Relaxed structures: Im-3m W(100) on I41/amd WB(001)

1 cell of W(100) on 1 of WB(001), with [010] along [010]; the film is strained by −1.1% and −1.1% in the plane and +0.9% along its normal. The learned potential PET-MAD placed the film on the substrate, for up to three pairs of terminations. DFT then relaxed up to 6 Å on each side of the interface, with the rest of the substrate held and the rest of the film rigid, and the same atoms of each slab alone.

The interface (6 B and 14 W atoms), relaxed in r2SCAN+rVV10:
20
Lattice="3.1234 0 0 0 3.1234 0 0 0 38.4" pbc="T T F"
B 1.561 3.122 7.147
W 3.123 1.559 7.633
W 1.561 3.121 9.452
B 3.121 1.56 10.085
B 1.561 1.56 11.171
W 3.121 3.122 11.868
W 1.56 1.56 13.642
B 3.121 3.122 14.34
B 3.121 1.56 15.387
W 1.559 3.122 16.086
W 3.121 1.56 17.874
B 1.559 3.122 18.465
W 3.121 3.122 20.23
W 1.557 1.56 21.844
W 3.118 3.121 23.428
W 1.556 1.56 25.018
W 3.118 3.121 26.619
W 1.556 1.559 28.18
W 3.12 3.122 29.835
W 1.563 1.559 31.26

The slab of I41/amd WB(001) alone (6 B and 6 W atoms), relaxed in r2SCAN+rVV10:
12
Lattice="3.1234 0 0 0 3.1234 0 0 0 25.6" pbc="T T F"
B 1.561 3.122 7.19
W 3.123 1.559 7.676
W 1.561 3.121 9.495
B 3.121 1.56 10.128
B 1.561 1.56 11.214
W 3.121 3.122 11.911
W 1.56 1.56 13.695
B 3.122 3.122 14.379
B 3.122 1.56 15.447
W 1.56 3.122 16.104
W 3.122 1.56 17.935
B 1.56 3.122 18.393

The strained slab of Im-3m W(100) alone (8 W atoms), relaxed in r2SCAN+rVV10:
8
Lattice="3.1234 0 0 0 3.1234 0 0 0 24" pbc="T T F"
W 3.112 3.121 6.586
W 1.55 1.56 8.005
W 3.112 3.121 9.624
W 1.55 1.56 11.204
W 3.111 3.122 12.804
W 1.55 1.56 14.365
W 3.114 3.122 16.02
W 1.556 1.559 17.445
